Relaxed structures from a DFT study of the bcc Ta(110) / fcc Al(111) junction

They can include metastable forms and reference structures, such as a clean host or a free molecule. Learned potentials proposed many of the starting structures, and made any amorphous part.

The stack (Al29Ta25), relaxed in r2SCAN under constraints:
54
Lattice="5.5649 0 0 -1.4535 7.1923 0 0 0 34" pbc="T T F"
Ta 1.524 0.719 6.5
Ta 4.572 2.158 6.5
Ta 2.056 3.596 6.5
Ta -0.461 5.035 6.5
Ta 2.587 6.473 6.5
Ta 0 0 8.792
Ta 3.048 1.438 8.792
Ta 0.532 2.877 8.792
Ta 3.58 4.315 8.792
Ta 1.063 5.754 8.792
Ta 1.524 0.709 11.076
Ta 4.571 2.148 11.076
Ta 2.053 3.591 11.075
Ta -0.463 5.028 11.076
Ta 2.588 6.464 11.076
Ta 3.045 1.418 13.37
Ta 0.53 2.86 13.367
Ta 3.575 4.294 13.371
Ta 1.067 5.739 13.374
Ta 4.105 7.171 13.374
Ta 1.54 0.691 15.636
Ta 4.57 2.13 15.617
Ta 2.032 3.562 15.644
Ta -0.472 5.011 15.63
Ta 2.592 6.433 15.669
Al 3.172 1.255 17.783
Al 0.56 2.648 17.812
Al 3.602 4.203 17.784
Al 1.091 5.513 17.814
Al -1.319 7.016 17.822
Al 2.718 6.118 20.049
Al -0.035 1.321 20.198
Al 1.379 3.724 20.175
Al -0.065 6.105 20.227
Al 4.157 3.701 20.316
Al 2.745 1.317 20.361
Al 1.351 0.508 22.582
Al 4.163 0.501 22.57
Al -0.021 2.91 22.597
Al 2.737 2.924 22.6
Al 1.338 5.315 22.563
Al 4.097 5.325 22.563
Al 1.343 2.113 24.939
Al 4.126 2.113 24.939
Al -0.069 4.51 24.939
Al 2.714 4.51 24.939
Al 1.302 6.908 24.939
Al 4.084 6.908 24.939
Al -0.044 1.315 27.278
Al 2.739 1.315 27.278
Al 1.327 3.713 27.278
Al 4.109 3.713 27.278
Al -0.085 6.11 27.278
Al 2.697 6.11 27.278

The stack (Al29Ta25), relaxed in r2SCAN under constraints:
54
Lattice="5.5649 0 0 -1.4535 7.1923 0 0 0 34" pbc="T T F"
Ta 1.524 0.719 6.5
Ta 4.572 2.158 6.5
Ta 2.056 3.596 6.5
Ta -0.461 5.035 6.5
Ta 2.587 6.473 6.5
Ta 0 0 8.792
Ta 3.048 1.438 8.792
Ta 0.532 2.877 8.792
Ta 3.58 4.315 8.792
Ta 1.063 5.754 8.792
Ta 1.527 0.708 11.076
Ta 4.575 2.146 11.075
Ta 2.056 3.589 11.074
Ta -0.461 5.028 11.075
Ta 2.59 6.464 11.075
Ta 3.053 1.417 13.37
Ta 0.534 2.857 13.366
Ta 3.581 4.292 13.367
Ta 1.073 5.738 13.37
Ta 4.111 7.169 13.372
Ta 1.551 0.69 15.637
Ta 4.59 2.124 15.626
Ta 2.049 3.56 15.633
Ta -0.469 5.01 15.618
Ta 2.588 6.429 15.668
Al 3.196 1.221 17.79
Al 0.635 2.625 17.811
Al 3.626 4.189 17.772
Al 1.071 5.49 17.814
Al -1.331 7.019 17.81
Al 2.571 6.202 20.041
Al -0.219 1.406 20.159
Al 1.195 3.81 20.204
Al -0.214 6.182 20.218
Al 2.563 1.405 20.326
Al 3.973 3.791 20.344
Al 3.994 0.587 22.55
Al 1.183 0.595 22.563
Al -0.19 2.988 22.591
Al 2.566 3 22.595
Al 1.174 5.401 22.566
Al 3.933 5.413 22.567
Al 1.181 2.196 24.931
Al 3.963 2.196 24.931
Al -0.231 4.593 24.931
Al 2.551 4.593 24.931
Al 1.139 6.991 24.931
Al 3.922 6.991 24.931
Al -0.206 1.398 27.269
Al 2.576 1.398 27.269
Al 1.164 3.796 27.269
Al 3.947 3.796 27.269
Al -0.248 6.193 27.269
Al 2.535 6.193 27.269

The stack (Al29Ta25), relaxed in r2SCAN under constraints:
54
Lattice="5.5649 0 0 -1.4535 7.1923 0 0 0 34" pbc="T T F"
Ta 1.524 0.719 6.5
Ta 4.572 2.158 6.5
Ta 2.056 3.596 6.5
Ta -0.461 5.035 6.5
Ta 2.587 6.473 6.5
Ta 0 0 8.792
Ta 3.048 1.438 8.792
Ta 0.532 2.877 8.792
Ta 3.58 4.315 8.792
Ta 1.063 5.754 8.792
Ta 1.524 0.719 11.076
Ta 4.573 2.158 11.077
Ta 2.057 3.593 11.079
Ta -0.457 5.028 11.078
Ta 2.589 6.471 11.078
Ta 3.057 1.436 13.371
Ta 0.53 2.866 13.379
Ta 3.586 4.309 13.379
Ta 1.063 5.745 13.376
Ta 4.11 7.181 13.371
Ta 1.511 0.713 15.611
Ta 2.077 3.591 15.646
Ta 2.592 6.459 15.641
Ta 4.556 2.132 15.674
Ta -0.439 5.014 15.655
Al 3.02 1.193 17.826
Al 0.615 2.752 17.8
Al 3.71 4.095 17.819
Al 1.211 5.532 17.834
Al -1.368 7.093 17.777
Al 4.277 2.03 20.093
Al 0.003 4.425 20.122
Al 1.473 1.996 20.233
Al 1.407 6.817 20.239
Al 2.774 4.423 20.282
Al 4.18 6.802 20.378
Al 0.038 2.803 22.549
Al 1.469 0.407 22.595
Al 4.227 0.421 22.593
Al 2.841 2.788 22.558
Al 1.393 5.195 22.596
Al 4.198 5.176 22.605
Al 0.06 1.184 24.946
Al 2.843 1.184 24.946
Al 1.431 3.582 24.946
Al 4.213 3.582 24.946
Al 0.019 5.979 24.946
Al 2.801 5.979 24.946
Al 1.447 1.982 27.284
Al 4.23 1.982 27.284
Al 0.035 4.379 27.284
Al 2.818 4.379 27.284
Al 1.406 6.777 27.284
Al 4.188 6.777 27.284

The stack (Al30Ta25), relaxed in r2SCAN under constraints:
55
Lattice="5.5649 0 0 -1.4535 7.1923 0 0 0 34" pbc="T T F"
Ta 1.524 0.719 6.5
Ta 4.572 2.158 6.5
Ta 2.056 3.596 6.5
Ta -0.461 5.035 6.5
Ta 2.587 6.473 6.5
Ta 0 0 8.792
Ta 3.048 1.438 8.792
Ta 0.532 2.877 8.792
Ta 3.58 4.315 8.792
Ta 1.063 5.754 8.792
Ta 1.529 0.725 11.085
Ta 4.566 2.16 11.075
Ta 2.057 3.595 11.075
Ta -0.451 5.032 11.076
Ta 2.582 6.469 11.082
Ta 3.034 1.439 13.377
Ta 0.532 2.876 13.36
Ta 3.581 4.316 13.359
Ta 1.08 5.756 13.379
Ta -1.454 7.192 13.367
Ta 1.371 0.647 15.64
Ta 2.077 3.613 15.615
Ta 2.719 6.551 15.648
Ta 4.507 2.214 15.676
Ta -0.391 4.965 15.661
Al 2.47 1.333 17.911
Al 0.63 3.426 17.888
Al 3.578 3.754 17.889
Al 5.048 1.051 18.042
Al 1.847 5.81 18.009
Al -0.756 6.073 18.078
Al 3.503 0.376 20.343
Al 2.112 2.766 20.293
Al 4.901 2.764 20.31
Al 3.46 5.149 20.335
Al 0.731 0.369 20.381
Al 0.682 5.16 20.355
Al 0.717 1.995 22.687
Al 3.491 1.978 22.678
Al -0.702 4.367 22.694
Al 2.093 4.372 22.688
Al 0.685 6.765 22.704
Al 3.463 6.775 22.695
Al 2.104 1.189 25.055
Al 4.887 1.189 25.055
Al 0.693 3.586 25.055
Al 3.475 3.586 25.055
Al -0.719 5.984 25.055
Al 2.063 5.984 25.055
Al 0.717 0.391 27.393
Al 3.5 0.391 27.393
Al 2.088 2.788 27.393
Al 4.87 2.788 27.393
Al 0.676 5.186 27.393
Al 3.458 5.186 27.393

One of the parted halves (Ta25), relaxed in r2SCAN with the first 10 atoms held:
25
Lattice="5.5649 0 0 -1.4535 7.1923 0 0 0 34" pbc="T T F"
Ta 1.524 0.719 6.5
Ta 4.572 2.158 6.5
Ta 2.056 3.596 6.5
Ta -0.461 5.035 6.5
Ta 2.587 6.473 6.5
Ta 0 0 8.792
Ta 3.048 1.438 8.792
Ta 0.532 2.877 8.792
Ta 3.58 4.315 8.792
Ta 1.063 5.754 8.792
Ta 1.524 0.719 11.067
Ta 4.573 2.157 11.067
Ta 2.056 3.596 11.067
Ta -0.461 5.034 11.067
Ta 2.587 6.473 11.067
Ta 0 0 13.365
Ta 3.049 1.438 13.364
Ta 0.532 2.876 13.365
Ta 3.58 4.315 13.364
Ta 1.063 5.753 13.365
Ta 1.525 0.719 15.542
Ta 4.572 2.155 15.544
Ta 2.058 3.595 15.542
Ta -0.462 5.032 15.541
Ta 2.588 6.473 15.543

One of the parted halves (Al30), relaxed in r2SCAN with the first 12 atoms held:
30
Lattice="5.5649 0 0 -1.4535 7.1923 0 0 0 34" pbc="T T F"
Al 0.06 1.184 24.946
Al 2.843 1.184 24.946
Al 1.431 3.582 24.946
Al 4.213 3.582 24.946
Al 0.019 5.979 24.946
Al 2.801 5.979 24.946
Al 1.447 1.982 27.284
Al 4.23 1.982 27.284
Al 0.035 4.379 27.284
Al 2.818 4.379 27.284
Al 1.406 6.777 27.284
Al 4.188 6.777 27.284
Al 0.037 1.21 17.861
Al 2.82 1.209 17.862
Al 1.408 3.606 17.862
Al 4.19 3.607 17.861
Al -0.004 6.004 17.863
Al 2.778 6.004 17.862
Al 1.423 1.999 20.235
Al 4.205 1.999 20.235
Al 0.01 4.396 20.234
Al 2.793 4.397 20.235
Al 1.381 6.794 20.236
Al 4.163 6.794 20.234
Al 1.448 0.394 22.591
Al 4.23 0.394 22.591
Al 0.036 2.791 22.591
Al 2.818 2.791 22.591
Al 1.406 5.188 22.591
Al 4.189 5.189 22.591
